Relaxed structures from a DFT study of NH2 adsorbed on Ru(0001) precovered with 2.5 acac per nm²

They can include metastable forms and reference structures, such as a clean host or a free molecule. Learned potentials proposed many of the starting structures, and made any amorphous part.

A slab (C20H30NO8Ru100), relaxed in rev-vdW-DF2 with the first 50 atoms held:
159
Lattice="13.5531 0 0 -6.7765 11.7373 0 0 0 25" pbc="T T F"
Ru 0 1.565 6
Ru 2.711 1.565 6
Ru 5.421 1.565 6
Ru 8.132 1.565 6
Ru 10.842 1.565 6
Ru -1.355 3.912 6
Ru 1.355 3.912 6
Ru 4.066 3.912 6
Ru 6.777 3.912 6
Ru 9.487 3.912 6
Ru -2.711 6.26 6
Ru 0 6.26 6
Ru 2.711 6.26 6
Ru 5.421 6.26 6
Ru 8.132 6.26 6
Ru -4.066 8.607 6
Ru -1.355 8.607 6
Ru 1.355 8.607 6
Ru 4.066 8.607 6
Ru 6.776 8.607 6
Ru -5.421 10.955 6
Ru -2.711 10.955 6
Ru 0 10.955 6
Ru 2.711 10.955 6
Ru 5.421 10.955 6
Ru 1.355 0.782 8.138
Ru 4.066 0.782 8.138
Ru 6.777 0.782 8.138
Ru 9.487 0.782 8.138
Ru 12.198 0.782 8.138
Ru 0 3.13 8.138
Ru 2.711 3.13 8.138
Ru 5.421 3.13 8.138
Ru 8.132 3.13 8.138
Ru 10.843 3.13 8.138
Ru -1.355 5.477 8.138
Ru 1.355 5.477 8.138
Ru 4.066 5.477 8.138
Ru 6.777 5.477 8.138
Ru 9.487 5.477 8.138
Ru -2.711 7.825 8.138
Ru 0 7.825 8.138
Ru 2.711 7.825 8.138
Ru 5.421 7.825 8.138
Ru 8.132 7.825 8.138
Ru -4.066 10.172 8.138
Ru -1.355 10.172 8.138
Ru 1.355 10.172 8.138
Ru 4.066 10.172 8.138
Ru 6.777 10.172 8.138
Ru -0.001 1.565 10.281
Ru 2.705 1.56 10.278
Ru 5.42 1.561 10.269
Ru 8.129 1.564 10.271
Ru 10.846 1.563 10.281
Ru -1.344 3.91 10.284
Ru 1.354 3.915 10.27
Ru 4.07 3.909 10.264
Ru 6.779 3.924 10.272
Ru 9.483 3.918 10.278
Ru -2.716 6.259 10.275
Ru 0.009 6.255 10.275
Ru 2.696 6.261 10.281
Ru 5.436 6.267 10.276
Ru 8.13 6.261 10.264
Ru -4.056 8.609 10.271
Ru -1.357 8.604 10.284
Ru 1.344 8.59 10.263
Ru 4.065 8.611 10.273
Ru 6.78 8.598 10.27
Ru 5.424 10.949 10.268
Ru -5.412 10.966 10.266
Ru -2.7 10.952 10.272
Ru -0.006 10.952 10.277
Ru 2.715 10.957 10.278
Ru 1.368 0.762 12.306
Ru 6.76 0.777 12.326
Ru 9.479 0.799 12.327
Ru 0.034 3.141 12.348
Ru 2.75 3.127 12.315
Ru 5.392 3.145 12.294
Ru 8.1 3.127 12.33
Ru 4.072 5.429 12.28
Ru -1.363 5.504 12.337
Ru 9.451 5.498 12.346
Ru -2.723 7.832 12.315
Ru 0.03 7.812 12.305
Ru 8.128 7.863 12.317
Ru 1.369 10.132 12.332
Ru -4.08 10.151 12.304
Ru 4.084 10.199 12.343
Ru 6.838 10.162 12.324
Ru 4.044 0.788 12.367
Ru 12.243 0.771 12.389
Ru 10.85 3.153 12.364
Ru 2.762 7.811 12.37
Ru 5.365 7.811 12.355
Ru -1.368 10.131 12.431
Ru 1.387 5.485 12.505
Ru 6.746 5.503 12.466
N 4.067 7.659 14.029
H 10.45 3.827 14.061
H 1.925 10.302 14.201
O 6.676 0.522 14.348
O 9.628 0.948 14.361
C 10.772 1.581 14.443
O 7.824 3.026 14.414
O 0.289 3.41 14.367
C 1.281 4.318 14.428
O 9.082 5.551 14.369
O -1.387 5.803 14.438
O 4.278 10.374 14.437
C -0.232 10.948 14.406
O 3.838 0.533 14.507
C 7.826 5.988 14.455
H 6.965 9.744 14.484
C 12.017 0.858 14.574
H 2.906 2.854 14.623
C 6.676 5.083 14.624
H 4.053 6.817 14.615
H 4.121 8.506 14.617
C -1.535 10.33 14.637
C 5.313 11.17 14.589
C 0.989 5.75 14.657
H 8.351 8.084 14.706
C 10.782 3.022 14.837
C 0.999 10.203 14.864
H -0.681 1.411 14.969
C 6.919 3.708 14.974
C 2.518 3.771 15.12
H 5.828 5.543 15.14
C -0.345 6.114 15.077
H 0.818 9.146 15.083
H -1.499 9.356 15.134
C 6.561 10.546 15.149
C -2.633 11.172 15.057
H -1.8 3.35 15.219
H 3.333 4.505 15.186
H 1.783 6.28 15.193
C 7.713 7.311 15.184
H 6.679 7.67 15.244
H -6.2 11.283 15.324
H 9.953 3.207 15.537
H 5.363 2.42 15.64
H 1.399 10.733 15.748
H -3.935 9.78 16.028
C 6.151 3.051 16.087
H 2.223 3.451 16.14
H 6.299 10.032 16.092
H 8.117 7.159 16.204
C -3.433 10.736 16.255
C -0.537 6.797 16.405
H -1.527 7.27 16.451
H -4.187 11.49 16.508
H 6.82 2.37 16.63
H 0.255 7.534 16.599
H 5.691 3.78 16.767
H -2.774 10.558 17.12
H -0.476 6.04 17.206

A slab (C20H30NO8Ru100), relaxed in rev-vdW-DF2 with the first 50 atoms held:
159
Lattice="13.5531 0 0 -6.7765 11.7373 0 0 0 25" pbc="T T F"
Ru 0 1.565 6
Ru 2.711 1.565 6
Ru 5.421 1.565 6
Ru 8.132 1.565 6
Ru 10.842 1.565 6
Ru -1.355 3.912 6
Ru 1.355 3.912 6
Ru 4.066 3.912 6
Ru 6.777 3.912 6
Ru 9.487 3.912 6
Ru -2.711 6.26 6
Ru 0 6.26 6
Ru 2.711 6.26 6
Ru 5.421 6.26 6
Ru 8.132 6.26 6
Ru -4.066 8.607 6
Ru -1.355 8.607 6
Ru 1.355 8.607 6
Ru 4.066 8.607 6
Ru 6.776 8.607 6
Ru -5.421 10.955 6
Ru -2.711 10.955 6
Ru 0 10.955 6
Ru 2.711 10.955 6
Ru 5.421 10.955 6
Ru 1.355 0.782 8.138
Ru 4.066 0.782 8.138
Ru 6.777 0.782 8.138
Ru 9.487 0.782 8.138
Ru 12.198 0.782 8.138
Ru 0 3.13 8.138
Ru 2.711 3.13 8.138
Ru 5.421 3.13 8.138
Ru 8.132 3.13 8.138
Ru 10.843 3.13 8.138
Ru -1.355 5.477 8.138
Ru 1.355 5.477 8.138
Ru 4.066 5.477 8.138
Ru 6.777 5.477 8.138
Ru 9.487 5.477 8.138
Ru -2.711 7.825 8.138
Ru 0 7.825 8.138
Ru 2.711 7.825 8.138
Ru 5.421 7.825 8.138
Ru 8.132 7.825 8.138
Ru -4.066 10.172 8.138
Ru -1.355 10.172 8.138
Ru 1.355 10.172 8.138
Ru 4.066 10.172 8.138
Ru 6.777 10.172 8.138
Ru -0.001 1.569 10.278
Ru 2.711 1.552 10.279
Ru 5.414 1.557 10.271
Ru 8.134 1.567 10.269
Ru 10.845 1.565 10.277
Ru -1.351 3.914 10.29
Ru 1.353 3.915 10.279
Ru 4.067 3.911 10.262
Ru 6.777 3.925 10.267
Ru 9.479 3.918 10.286
Ru -2.713 6.256 10.287
Ru 0.008 6.254 10.281
Ru 2.697 6.265 10.277
Ru 5.433 6.268 10.273
Ru 8.132 6.263 10.269
Ru -4.054 8.612 10.28
Ru -1.36 8.606 10.264
Ru 1.338 8.605 10.254
Ru 4.06 8.61 10.271
Ru 6.778 8.601 10.268
Ru -0.002 10.948 10.258
Ru -5.416 10.968 10.275
Ru -2.704 10.955 10.286
Ru 2.711 10.956 10.268
Ru 5.419 10.952 10.271
Ru 1.359 0.776 12.305
Ru 6.798 0.755 12.289
Ru 9.462 0.785 12.334
Ru 0.021 3.131 12.344
Ru 2.753 3.114 12.343
Ru 5.401 3.15 12.288
Ru 8.088 3.118 12.327
Ru 4.073 5.439 12.273
Ru -2.693 7.822 12.306
Ru 0.043 7.85 12.306
Ru 5.355 7.813 12.348
Ru 8.115 7.843 12.307
Ru 1.355 10.136 12.301
Ru 4.052 10.202 12.346
Ru 6.801 10.161 12.322
Ru 4.101 0.773 12.381
Ru 12.236 0.778 12.376
Ru 10.84 3.153 12.376
Ru -1.351 5.512 12.36
Ru 1.386 5.492 12.449
Ru 9.448 5.494 12.353
Ru 2.746 7.831 12.386
Ru -4.08 10.182 12.362
Ru 6.745 5.504 12.464
Ru -1.35 10.155 12.488
N 4.069 7.667 14.025
H 10.514 3.867 14.058
H 2.942 2.624 14.333
H 6.944 9.755 14.325
O 4.549 0.538 14.396
O 9.599 0.961 14.368
C 10.743 1.598 14.444
O 7.686 2.97 14.413
O 0.243 3.322 14.38
C 1.294 4.138 14.416
O 9.035 5.55 14.371
C 7.767 5.982 14.42
O 4.235 10.386 14.424
C -1.316 11.281 14.413
O -1.244 5.852 14.483
O -4.095 10.074 14.49
C 5.277 11.178 14.549
C 11.987 0.867 14.556
C 6.62 5.079 14.62
C 1.134 5.573 14.637
H 4.054 6.825 14.612
H 4.098 8.516 14.613
C -1.737 9.865 14.611
H 7.253 0.798 14.684
H 8.254 8.097 14.653
C 10.746 3.036 14.85
H -0.706 1.409 14.954
C 2.55 3.488 14.954
C 6.813 3.704 14.974
C 6.55 10.547 15.026
H 0.722 10.803 15.035
H 3.368 4.197 15.127
H 5.777 5.557 15.127
H 1.983 6.045 15.141
C -0.146 6.091 15.063
C 7.624 7.314 15.123
H -0.979 9.28 15.138
C -3.072 9.696 15.121
C -0.004 11.629 15.094
H 6.584 7.657 15.156
H -6.199 11.268 15.212
H -1.858 3.347 15.297
H 9.873 3.235 15.489
H 5.349 2.318 15.696
H 2.281 2.978 15.899
H 6.336 9.965 15.941
C 6.024 3.095 16.101
H 6.568 0.113 16.16
H 8.008 7.19 16.154
H 0.513 7.784 16.2
C -0.163 6.921 16.318
H -3.267 8.016 16.419
H -1.177 7.268 16.54
C -3.276 9.117 16.495
H 5.44 3.845 16.65
H 6.718 2.591 16.79
H -4.254 9.422 16.889
H 0.218 6.329 17.166
H -2.476 9.419 17.184
